Relaxed structures from a DFT study of an N vacancy near the interface of Si3N4 on Si(111)

They can include metastable forms and reference structures, such as a clean host or a free molecule. Learned potentials proposed many of the starting structures, and made any amorphous part.

A periodic cell (H25N82Si172, net moment 1 μB), relaxed in r2SCAN:
279
Lattice="11.5491 0 0 0 13.3358 0 -0.9832 0.6514 26.3475" pbc="T T T"
Si 7.481 6.471 0.43
Si 11.179 6.69 0.442
Si 1.542 3.381 0.492
Si 3.64 6.914 0.585
Si 5.275 3.607 0.685
Si 1.813 10.183 0.664
Si 5.696 10.201 0.708
Si 3.501 0.201 0.765
Si 11.262 0.238 0.804
Si 9.391 3.351 0.93
Si 9.327 10.231 0.919
Si 7.508 0.185 1.121
Si 1.655 5.681 1.187
Si 11.334 9.006 1.242
Si 7.489 8.836 1.365
Si 3.469 2.399 1.543
Si 5.481 5.757 1.519
Si 3.7 9.089 1.463
Si 1.62 12.373 1.537
Si 5.481 12.409 1.531
Si 7.279 2.483 1.557
Si 9.371 5.635 1.559
Si 11.318 2.366 1.745
Si 9.428 12.402 1.815
Si 1.685 5.689 3.668
Si 11.339 9.011 3.704
Si 3.652 9.05 3.82
Si 7.462 8.975 3.774
Si 3.562 2.395 3.894
Si 7.407 2.421 3.907
Si 5.536 5.742 3.881
Si 9.377 5.701 3.904
Si 1.662 12.385 3.893
Si 5.501 12.41 3.875
Si 11.312 2.373 4.045
Si 9.43 12.382 4.091
Si 1.703 7.904 4.533
Si 3.584 4.62 4.626
Si 9.412 7.94 4.601
Si 7.428 11.239 4.601
Si 3.599 11.265 4.626
Si 1.687 1.255 4.749
Si 5.498 1.294 4.683
Si 7.441 4.62 4.699
Si 11.333 4.624 4.655
Si 5.542 7.949 4.671
Si 11.344 11.203 4.683
Si 9.332 1.298 4.751
Si 1.703 7.907 6.927
Si 5.524 1.288 7.04
Si -0.244 4.606 7.02
Si 3.601 4.599 7.014
Si 7.457 4.611 7.045
Si 9.389 7.933 6.97
Si 5.528 7.95 7.024
Si -0.224 11.263 7.021
Si 3.61 11.27 6.965
Si 7.418 11.27 6.975
Si 1.691 1.269 7.092
Si 9.342 1.278 7.097
Si 1.701 10.14 7.717
Si 9.36 10.166 7.706
Si 1.667 3.509 7.847
Si -0.227 6.824 7.756
Si 3.613 6.807 7.796
Si 7.447 6.835 7.786
Si 5.51 10.176 7.808
Si -0.254 13.507 7.835
Si 3.625 13.469 7.798
Si 5.542 3.509 7.853
Si 9.368 3.494 7.864
Si 7.409 13.484 7.863
Si 1.698 10.173 10.04
Si 9.357 10.17 10.03
Si -0.227 6.814 10.104
Si 7.422 6.823 10.136
Si 3.641 13.461 10.133
Si 1.654 3.515 10.223
Si 5.576 3.505 10.242
Si 9.351 3.473 10.241
Si 3.632 6.781 10.165
Si 5.504 10.181 10.17
Si -0.249 13.543 10.206
Si 7.403 13.479 10.259
Si -0.246 9.072 10.714
Si 3.617 2.357 10.834
Si 3.564 9.018 10.839
Si 7.452 9.057 10.841
Si 9.36 5.734 10.869
Si 1.7 12.389 10.873
Si 9.376 12.358 10.876
Si 1.689 5.751 11.006
Si -0.272 2.435 11.11
Si 5.551 5.718 11.103
Si 5.479 12.356 11.12
Si 7.45 2.344 11.166
Si -0.273 9.077 13.002
Si 3.604 2.35 13.131
Si 9.352 5.805 13.188
Si 3.479 9.043 13.152
Si 7.401 9.078 13.159
Si 9.385 12.339 13.199
Si 1.677 12.447 13.211
Si 1.777 5.806 13.396
Si -0.295 2.567 13.542
Si 5.585 5.732 13.55
Si 7.468 2.306 13.648
Si 5.405 12.315 13.562
Si 9.367 8.047 13.876
Si -0.195 11.249 13.886
Si 1.662 1.361 14.026
Si 5.436 8.088 14.004
Si 7.456 11.244 14.024
Si 3.633 4.476 14.096
Si 1.531 8.06 14.078
Si -0.252 5.033 14.191
Si 3.391 11.119 14.177
Si 9.536 1.064 14.283
Si 5.308 1.21 14.342
Si 7.621 4.665 14.334
H 7.647 11.041 15.494
N 9.68 8.226 15.596
N 5.39 8.693 15.628
N 0.153 11.219 15.628
N 1.937 1.451 15.739
N 3.505 3.881 15.703
H 7.063 2.167 15.792
N -0.548 5.875 15.806
N 1.04 8.428 15.803
N 3.004 10.451 15.82
N 9.848 13.577 15.843
N 8.056 4.847 16.037
H 9.364 9.118 15.97
N 4.761 1.232 16.074
H 6.14 8.342 16.221
Si 3.322 2.241 16.321
Si -0.424 7.617 16.314
Si 1.333 10.104 16.329
H 1.53 0.761 16.375
H -0.354 3.164 16.59
Si 9.696 5.025 16.606
Si 4.306 9.567 16.632
Si -0.581 12.396 16.654
N 7.126 2.273 16.804
N 10.22 3.384 16.764
Si 8.762 13.347 17.178
Si 7.069 3.967 17.257
Si 3.992 4.398 17.293
N 7.037 13.018 17.267
Si 5.929 1.161 17.379
N 5.598 4.641 17.514
H 3.221 7.628 17.518
H 8.179 7.833 17.537
H 3.517 12.427 17.573
H 1.954 5.41 17.72
N 5.22 10.571 17.679
N 9.669 11.903 17.654
N 0.647 13.053 17.733
N 3.667 8.499 17.797
N 3.236 2.866 17.904
N 0.999 10.399 18.031
Si 6.609 11.509 18.041
N 2.898 5.516 18.075
N 9.601 5.802 18.147
N 10.844 8.155 18.053
H 0.316 0.564 18.19
Si 9.606 2.724 18.209
N 9.377 1.05 18.398
Si 9.281 7.426 18.399
N 7.85 10.364 18.533
N 3.221 12.163 18.508
N 8.155 3.627 18.627
Si 1.557 11.938 18.715
H 10.258 5.427 18.823
N 5.116 1.436 19.024
H 0.176 3.514 19.02
Si 0.092 9.337 19.051
Si 9.249 11.216 19.133
Si 4.449 11.152 19.176
N -0.597 2.933 19.317
Si 4.435 8.37 19.311
N 6.131 8.119 19.391
H 7.342 1.102 19.539
Si 3.731 2.556 19.473
N 5.879 12.069 19.489
Si 7.349 9.261 19.688
Si 3.079 5.556 19.787
Si 8.7 0.677 19.915
H 1.623 1.656 19.951
N 8.49 7.78 19.993
N 10.352 10.171 20.011
Si 7.767 4.184 20.162
N 3.7 7.116 20.154
Si 5.573 13.588 20.174
N 4.068 4.145 20.286
N 6.595 5.423 20.281
N 4.126 9.812 20.268
N 8.599 12.342 20.294
N 1.186 8.985 20.366
N 1.517 11.969 20.449
N 2.376 2.039 20.519
Si 6.847 7.016 20.479
N 1.551 6.048 20.62
H 9.107 7.884 20.806
Si 10.364 3.19 20.865
N 9.263 4.514 20.936
Si 2.196 7.662 20.854
N 9.197 1.845 21.113
N 6.769 3.231 21.215
Si 5.509 4.413 21.224
N 7.222 9.945 21.225
N 4.362 12.995 21.281
Si 1.377 10.486 21.376
N 6.595 0.645 21.559
Si 2.763 12.527 21.642
Si 7.737 11.575 21.71
Si 10.219 10.147 21.795
Si 7.631 1.967 21.948
N 0.121 3.906 21.858
Si 0.693 5.527 21.993
Si 3.779 9.637 22.041
Si 1.995 1.992 22.244
N 6.604 7.349 22.16
N 2.761 10.937 22.345
N -0.79 6.375 22.391
N 2.733 8.248 22.387
Si 9.55 5.164 22.458
N 0.162 10.479 22.519
Si 6.641 8.975 22.562
N 9.123 11.222 22.604
Si 5.495 13.159 22.577
N 9.621 8.759 22.783
N 2.395 13.704 22.78
N 5.228 5 22.857
N 6.517 11.896 23.004
N 5.099 9.528 23.065
N 0.497 1.923 23.192
N 3.294 2.726 23.247
N 8.141 5.464 23.286
N 1.718 5.863 23.357
Si 6.527 6.08 23.378
Si -0.391 3.422 23.53
N 7.87 1.9 23.638
Si 10.536 7.545 23.633
Si 2.011 7.532 23.792
Si 8.921 9.986 23.812
N 4.972 0.611 24.005
Si 3.305 1.116 24.017
Si 4.366 3.899 23.967
N 0.471 8.264 24.148
N 7.306 9.562 24.095
Si 5.941 10.658 24.067
H 1.609 5.237 24.154
Si 0.229 9.998 24.182
Si 6.386 1.568 24.536
Si 9.252 2.533 24.577
N 5.617 3.026 24.809
Si 0.582 1.717 24.895
N 10.205 10.243 24.91
Si 8.46 5.656 24.964
H 3.941 7.961 24.986
H 2.087 11.207 24.995
N 0.477 3.515 25.14
H 6.28 3.719 25.15
N 6.817 6.394 25.137
N 9.754 6.869 25.095
N 2.994 7.655 25.192
H 4.933 12.26 25.215
H 3.485 5.658 25.298
N 1.171 10.879 25.276
H 10.178 11.177 25.302
N 2.174 1.048 25.379
N 10.401 1.311 25.423
N 3.87 4.722 25.378
N 5.04 11.255 25.365
N 8.684 3.988 25.528
H 7.686 13.344 25.566
N 7.096 0.787 25.835
H 8.145 11.297 25.837

A periodic cell (H25N82Si172, charge +3), relaxed in r2SCAN:
279
Lattice="11.5491 0 0 0 13.3358 0 -0.9832 0.6514 26.3475" pbc="T T T"
Si 7.548 6.446 0.381
Si 11.236 6.682 0.424
Si 1.609 3.364 0.463
Si 3.691 6.91 0.584
Si 5.313 3.604 0.671
Si 1.862 10.186 0.659
Si 5.745 10.211 0.735
Si 3.554 0.185 0.784
Si 11.293 0.252 0.762
Si 9.432 3.389 0.832
Si 9.372 10.228 0.92
Si 7.56 0.192 1.114
Si 1.714 5.67 1.176
Si 11.387 9.003 1.233
Si 7.541 8.826 1.36
Si 3.523 2.394 1.545
Si 7.34 2.497 1.529
Si 9.432 5.639 1.54
Si 5.551 5.757 1.503
Si 3.754 9.093 1.468
Si 1.656 12.383 1.537
Si 5.539 12.415 1.563
Si 11.353 2.386 1.69
Si 9.481 12.404 1.805
Si 1.711 5.685 3.653
Si 11.365 9.007 3.693
Si 3.675 9.049 3.818
Si 7.49 8.97 3.764
Si 3.584 2.391 3.888
Si 7.437 2.432 3.883
Si 5.568 5.744 3.865
Si 9.4 5.706 3.882
Si 1.676 12.385 3.889
Si 5.526 12.413 3.895
Si 11.322 2.381 3.998
Si 9.454 12.384 4.081
Si 1.731 7.902 4.531
Si 3.616 4.624 4.615
Si 11.359 4.63 4.643
Si 9.444 7.942 4.599
Si 7.461 11.235 4.605
Si 3.622 11.267 4.635
Si 1.702 1.263 4.732
Si 5.535 1.304 4.682
Si 9.359 1.304 4.74
Si 7.475 4.625 4.695
Si 5.574 7.951 4.669
Si 11.369 11.198 4.683
Si 1.709 7.899 6.92
Si 5.532 1.287 7.033
Si -0.24 4.602 7.006
Si 3.608 4.593 7
Si 7.464 4.609 7.038
Si 5.537 7.945 7.02
Si 9.396 7.928 6.963
Si -0.221 11.258 7.018
Si 3.611 11.26 6.974
Si 7.428 11.262 6.975
Si 1.689 1.268 7.074
Si 9.348 1.279 7.086
Si 1.705 10.131 7.731
Si 9.374 10.159 7.718
Si 1.675 3.509 7.842
Si -0.216 6.822 7.757
Si 3.625 6.804 7.793
Si 7.462 6.833 7.792
Si 5.526 10.171 7.819
Si -0.247 13.505 7.836
Si 3.632 13.47 7.793
Si 5.553 3.508 7.851
Si 9.38 3.495 7.866
Si 7.423 13.48 7.862
Si 9.346 10.159 10.039
Si -0.238 6.805 10.101
Si 7.413 6.815 10.139
Si 1.675 10.158 10.054
Si 3.626 13.45 10.126
Si 1.637 3.508 10.214
Si 5.564 3.493 10.233
Si 9.339 3.467 10.239
Si 3.62 6.768 10.155
Si 5.498 10.167 10.18
Si -0.263 13.538 10.204
Si 7.391 13.468 10.252
Si 3.607 2.35 10.835
Si 3.558 9.006 10.844
Si -0.26 9.057 10.757
Si 9.362 5.732 10.885
Si 7.459 9.044 10.868
Si 1.69 12.382 10.879
Si 9.371 12.353 10.889
Si 1.681 5.745 11.009
Si -0.281 2.43 11.119
Si 5.544 5.708 11.098
Si 5.472 12.349 11.12
Si 7.444 2.335 11.163
Si -0.325 9.054 13.05
Si 3.563 2.336 13.127
Si 9.329 5.801 13.202
Si 3.442 9.017 13.152
Si 7.389 9.055 13.188
Si 9.348 12.32 13.208
Si 1.641 12.432 13.212
Si 1.742 5.797 13.395
Si -0.329 2.556 13.545
Si 5.554 5.711 13.529
Si 7.437 2.283 13.629
Si 5.37 12.301 13.555
Si -0.223 11.238 13.906
Si 1.633 1.346 14.04
Si 9.342 8.025 13.992
Si 5.415 8.067 13.991
Si 7.424 11.23 14.041
Si 3.609 4.465 14.097
Si 1.501 8.048 14.113
Si -0.271 5.029 14.227
Si 3.36 11.102 14.167
Si 9.519 1.045 14.303
Si 5.274 1.204 14.337
Si 7.603 4.651 14.316
H 7.606 11.036 15.516
N 5.362 8.657 15.617
N 0.111 11.2 15.646
H 7.012 2.193 15.749
N 3.467 3.884 15.703
N 9.63 8.162 15.731
N 1.894 1.449 15.751
N -0.561 5.854 15.837
N 1.008 8.41 15.835
N 2.963 10.427 15.804
N 9.821 13.553 15.857
N 8.025 4.853 16.007
N 4.712 1.234 16.059
H 9.288 9.036 16.125
H 6.104 8.302 16.218
Si 3.279 2.246 16.325
Si 1.295 10.091 16.338
H 1.448 0.794 16.396
Si -0.428 7.57 16.399
H -0.383 3.189 16.619
Si 9.653 5.027 16.616
Si 4.277 9.553 16.588
Si 10.904 12.355 16.681
N 7.069 2.315 16.759
N 10.182 3.383 16.777
Si 7.025 3.994 17.222
N 7.005 13.085 17.191
Si 8.736 13.351 17.186
Si 5.892 1.206 17.35
Si 3.958 4.412 17.29
N 5.561 4.682 17.505
H 3.187 7.642 17.509
H 3.408 12.453 17.468
N 5.184 10.622 17.586
H 1.907 5.394 17.735
N 9.581 11.861 17.671
N 3.672 8.495 17.788
N 0.557 13.05 17.759
N 3.217 2.872 17.907
Si 6.582 11.585 17.909
N 0.977 10.403 18.041
N 2.854 5.518 18.078
H 8.336 8.166 18.108
H 0.201 0.552 18.214
Si 9.578 2.725 18.227
N 9.527 5.799 18.151
N -0.585 8.04 18.168
N 9.357 1.046 18.409
N 3.155 12.212 18.425
N 8.098 3.618 18.588
N 7.67 10.423 18.596
Si 9.411 7.377 18.675
Si 1.503 11.96 18.71
H 9.816 5.209 18.923
N 5.112 1.449 19.013
H 0.096 3.589 19.033
Si 4.4 11.232 19.043
Si 0.12 9.323 19.079
Si 9.143 11.154 19.158
Si 4.476 8.279 19.26
N -0.638 2.969 19.355
N 6.203 8.152 19.396
N 5.846 12.1 19.397
H 7.324 1.05 19.515
Si 3.728 2.557 19.469
Si 3.052 5.537 19.787
Si 6.562 9.789 19.77
Si 8.695 0.677 19.936
H 1.6 1.705 19.965
N 10.314 10.113 20.017
Si 7.702 4.202 20.104
N 3.699 7.1 20.14
N 4.436 9.839 20.188
Si 5.614 13.617 20.163
N 4.05 4.146 20.284
N 6.561 5.478 20.287
N 8.601 12.342 20.344
N 1.264 9.009 20.371
N 1.558 11.973 20.442
N 2.392 2.007 20.528
Si 6.886 7.076 20.502
N 8.734 7.227 20.466
N 1.558 6.032 20.661
N 9.225 4.59 20.819
Si 10.3 3.269 20.901
Si 2.215 7.643 20.872
H 8.921 8.118 20.945
N 9.163 1.9 21.101
N 6.741 3.261 21.191
Si 5.486 4.449 21.216
N 7.237 9.984 21.29
N 4.425 12.971 21.271
Si 1.409 10.493 21.367
N 6.615 0.676 21.554
Si 2.825 12.517 21.622
Si 9.262 5.966 21.761
Si 10.243 10.152 21.808
Si 7.807 11.615 21.789
Si 7.62 2.022 21.94
N 0.015 3.946 21.953
Si 0.662 5.534 22.029
Si 3.84 9.611 22.099
Si 2.079 1.93 22.248
N 6.499 7.418 22.16
N -0.765 6.458 22.332
N 2.819 10.907 22.279
N 2.811 8.219 22.392
N 0.198 10.491 22.511
Si 6.661 9.007 22.631
Si 5.539 13.181 22.581
N 9.183 11.234 22.651
N 9.647 8.778 22.819
N 2.486 13.657 22.801
N 5.243 5.012 22.859
N 8.223 5.678 23.094
N 5.135 9.594 23.133
N 6.588 11.953 23.054
N 0.581 1.843 23.184
N 3.344 2.703 23.252
Si 6.536 6.12 23.337
N 1.669 5.878 23.396
Si -0.261 3.304 23.532
N 7.904 1.948 23.622
Si 10.607 7.572 23.634
Si 2.052 7.53 23.808
Si 8.974 10.005 23.861
N 5.036 0.627 24.015
Si 3.374 1.098 24.038
Si 4.404 3.896 23.968
N 0.534 8.301 24.141
N 7.351 9.597 24.14
Si 6.002 10.722 24.12
H 1.656 5.222 24.175
Si 0.287 10.029 24.182
Si 6.443 1.593 24.542
Si 9.308 2.602 24.506
N 5.663 3.045 24.817
Si 8.549 5.714 24.789
Si 0.662 1.66 24.904
N 10.275 10.264 24.935
H 3.989 7.969 24.989
H 2.147 11.25 25.008
N 0.589 3.478 25.116
H 6.324 3.753 25.134
N 6.89 6.392 25.078
N 9.838 6.88 25.067
N 3.047 7.649 25.196
H 3.519 5.66 25.292
N 1.233 10.907 25.274
H 10.247 11.203 25.318
H 5.003 12.319 25.276
N 2.242 1.005 25.394
N 10.452 1.339 25.386
N 8.735 4.064 25.421
N 3.888 4.718 25.372
N 5.09 11.31 25.407
H 7.744 13.362 25.555
N 7.154 0.801 25.832
H 8.197 11.3 25.837

A periodic cell (H25N82Si172, charge +3), relaxed in r2SCAN:
279
Lattice="11.5491 0 0 0 13.3358 0 -0.9832 0.6514 26.3475" pbc="T T T"
Si 7.465 6.461 0.418
Si 11.166 6.663 0.445
Si 1.536 3.386 0.507
Si 3.633 6.942 0.561
Si 1.794 10.162 0.644
Si 3.468 0.209 0.706
Si 5.234 3.64 0.675
Si 5.698 10.219 0.697
Si 11.246 0.229 0.888
Si 9.313 10.238 0.895
Si 9.37 3.369 1.038
Si 7.559 0.301 1.142
Si 1.66 5.693 1.185
Si 11.317 8.997 1.221
Si 7.484 8.842 1.355
Si 5.513 12.464 1.44
Si 3.462 2.395 1.534
Si 5.467 5.783 1.518
Si 3.702 9.113 1.464
Si 1.631 12.358 1.535
Si 7.248 2.56 1.632
Si 9.361 5.666 1.578
Si 11.331 2.383 1.789
Si 9.408 12.392 1.838
Si 1.681 5.697 3.66
Si 11.329 9.012 3.687
Si 7.457 8.98 3.763
Si 3.644 9.058 3.813
Si 5.513 12.44 3.813
Si 3.556 2.396 3.885
Si 9.366 5.708 3.919
Si 5.524 5.755 3.878
Si 1.653 12.389 3.888
Si 7.387 2.438 3.962
Si 11.31 2.381 4.08
Si 9.412 12.387 4.109
Si 1.699 7.915 4.529
Si 3.579 4.627 4.622
Si 9.41 7.953 4.602
Si 7.415 11.245 4.596
Si 3.615 11.285 4.596
Si 5.487 1.297 4.697
Si 7.431 4.644 4.72
Si 11.335 4.642 4.665
Si 5.54 7.963 4.668
Si 11.34 11.203 4.675
Si 1.693 1.257 4.755
Si 9.328 1.307 4.768
Si 1.699 7.91 6.918
Si 3.616 11.281 6.941
Si 5.514 1.29 7.048
Si -0.25 4.615 7.023
Si 3.595 4.6 7.007
Si 9.382 7.94 6.966
Si 5.524 7.956 7.018
Si -0.229 11.268 7.012
Si 7.405 11.277 6.969
Si 1.69 1.271 7.093
Si 9.335 1.282 7.108
Si 7.449 4.622 7.057
Si 1.712 10.149 7.702
Si 9.36 10.176 7.704
Si 1.667 3.515 7.849
Si -0.226 6.837 7.759
Si 3.616 6.813 7.792
Si 7.449 6.848 7.794
Si 5.511 10.182 7.81
Si -0.252 13.511 7.839
Si 3.627 13.471 7.808
Si 5.541 3.516 7.857
Si 9.369 3.503 7.87
Si 7.408 13.488 7.873
Si 1.7 10.178 10.025
Si 9.349 10.175 10.024
Si -0.231 6.816 10.101
Si 7.419 6.828 10.138
Si 3.639 13.456 10.135
Si 1.646 3.516 10.219
Si 5.572 3.507 10.24
Si 9.345 3.471 10.24
Si 3.632 6.779 10.157
Si 5.498 10.184 10.167
Si -0.252 13.546 10.205
Si 7.394 13.48 10.262
Si -0.236 9.082 10.713
Si 3.62 2.359 10.837
Si 3.57 9.019 10.846
Si 7.459 9.062 10.85
Si 9.368 5.735 10.88
Si 1.706 12.391 10.88
Si 9.382 12.366 10.886
Si 1.694 5.756 11.005
Si -0.269 2.439 11.122
Si 5.562 5.723 11.112
Si 5.483 12.355 11.132
Si 7.454 2.349 11.177
Si -0.284 9.081 12.994
Si 3.605 2.343 13.126
Si 9.345 5.793 13.193
Si 3.47 9.04 13.155
Si 7.393 9.073 13.161
Si 9.373 12.331 13.201
Si 1.678 12.44 13.21
Si 1.776 5.809 13.383
Si -0.301 2.564 13.545
Si 7.464 2.298 13.647
Si 5.597 5.734 13.55
Si 5.4 12.307 13.562
Si 9.375 8.045 13.884
Si -0.188 11.254 13.898
Si 1.678 1.358 14.04
Si 5.438 8.095 14.021
Si 7.462 11.237 14.043
Si 3.662 4.477 14.093
Si 1.533 8.068 14.093
Si -0.238 5.046 14.214
Si 3.397 11.116 14.198
Si 9.551 1.055 14.31
Si 5.323 1.21 14.354
Si 7.651 4.658 14.375
H 7.654 11.04 15.51
N 9.687 8.212 15.593
N 5.389 8.693 15.64
N 0.148 11.215 15.628
N 1.953 1.457 15.743
N 3.549 3.886 15.69
H 7.091 2.157 15.811
N -0.522 5.861 15.821
N 1.039 8.426 15.801
N 3.001 10.445 15.823
N 9.839 13.564 15.854
H 9.345 9.083 15.991
N 4.779 1.234 16.069
N 8.112 4.81 16.063
H 6.142 8.348 16.233
Si 3.342 2.25 16.319
Si -0.419 7.609 16.326
Si 1.329 10.102 16.335
H 1.523 0.79 16.393
H -0.284 3.141 16.637
Si 9.748 4.99 16.648
Si 4.3 9.561 16.65
Si -0.589 12.382 16.668
N 7.154 2.248 16.824
N 10.29 3.357 16.817
Si 8.752 13.33 17.192
Si 7.119 3.937 17.29
Si 4.045 4.402 17.285
N 7.029 13.002 17.279
Si 5.937 1.15 17.391
N 5.651 4.627 17.517
H 3.244 7.607 17.529
H 8.186 7.758 17.536
H 3.498 12.446 17.591
H 2.014 5.432 17.678
N 5.204 10.572 17.689
N 9.66 11.877 17.658
N 0.638 13.057 17.727
N 3.661 8.492 17.81
N 3.265 2.887 17.887
N 2.955 5.54 18.041
N 10.844 8.142 18.047
N 0.983 10.396 18.027
Si 6.594 11.5 18.062
H 0.283 0.549 18.204
N 9.661 5.773 18.184
Si 9.662 2.682 18.253
N 9.387 1.013 18.416
Si 9.293 7.393 18.414
N 7.832 10.344 18.535
N 3.199 12.167 18.521
N 8.216 3.601 18.653
Si 1.534 11.935 18.715
H 10.376 5.445 18.827
N 5.112 1.43 19.016
Si 0.086 9.325 19.046
H 0.258 3.38 19.096
Si 9.237 11.184 19.136
Si 4.429 11.154 19.183
Si 4.435 8.371 19.325
N -0.545 2.832 19.375
N 6.126 8.093 19.404
Si 3.725 2.562 19.464
N 5.86 12.064 19.506
H 7.357 1.09 19.577
Si 7.34 9.238 19.689
Si 3.096 5.569 19.754
Si 8.709 0.629 19.929
H 1.697 1.533 19.909
N 8.493 7.764 19.995
N 10.336 10.131 20.009
Si 7.846 4.159 20.193
N 3.709 7.117 20.177
Si 5.527 13.581 20.178
N 4.079 4.152 20.272
N 6.663 5.395 20.294
N 4.111 9.818 20.271
N 8.584 12.3 20.312
N 1.181 8.985 20.356
N 1.46 11.967 20.444
N 2.369 2.054 20.469
Si 6.863 6.995 20.484
N 1.543 6.058 20.552
Si 2.194 7.671 20.846
H 9.099 7.868 20.817
Si 10.433 3.067 20.932
N 9.357 4.414 21.004
N 9.21 1.765 21.151
N 6.798 3.215 21.205
Si 5.533 4.391 21.198
N 7.195 9.909 21.231
N 4.31 12.988 21.287
Si 1.356 10.484 21.379
N 6.533 0.647 21.564
Si 2.688 12.571 21.625
Si 7.732 11.524 21.717
Si 10.209 10.072 21.788
Si 7.618 1.928 21.915
N 0.414 3.793 21.857
Si 0.755 5.506 21.95
Si 3.755 9.68 22.036
Si 1.818 2.144 22.183
N 6.618 7.304 22.178
N 2.731 10.981 22.346
N 2.709 8.294 22.381
N -0.756 6.176 22.511
N 0.143 10.409 22.524
Si 9.569 4.948 22.584
Si 6.604 8.935 22.562
N 9.11 11.133 22.607
Si 5.451 13.13 22.568
N 2.264 13.798 22.695
N 5.208 4.967 22.845
N 9.614 8.653 22.776
N 6.511 11.894 23.014
H 2.719 5.577 23.083
N 5.076 9.526 23.055
N 0.283 1.885 23.22
N 3.166 2.78 23.253
N 8.134 5.34 23.336
N 1.774 5.895 23.301
Si 6.535 6.025 23.378
N 7.767 1.888 23.611
Si -0.263 3.527 23.551
Si 10.514 7.434 23.652
Si 1.992 7.564 23.782
Si 8.902 9.888 23.798
N 4.879 0.594 24.008
Si 3.166 1.149 23.955
Si 4.295 3.907 23.966
N 7.28 9.515 24.097
Si 5.937 10.635 24.06
N 0.431 8.192 24.166
Si 0.19 9.931 24.182
Si 6.249 1.585 24.467
N 5.507 3.019 24.837
Si 0.414 1.675 24.905
N 10.169 10.16 24.916
Si 8.748 2.193 25.022
Si 8.405 5.564 25.015
H 3.921 8.047 24.968
H 2.032 11.186 24.95
N 6.793 6.343 25.147
N 9.725 6.765 25.126
H 4.804 12.207 25.146
N 0.378 3.458 25.194
H 6.175 3.707 25.18
N 2.986 7.704 25.176
N 2.045 1.023 25.34
H 3.356 5.647 25.309
N 1.137 10.83 25.262
H 10.13 11.112 25.265
N 3.836 4.756 25.374
N 5.035 11.236 25.355
N 10.229 1.28 25.472
N 8.555 3.868 25.613
H 7.661 13.485 25.55
N 7.299 1.076 25.805
H 8.131 11.337 25.82
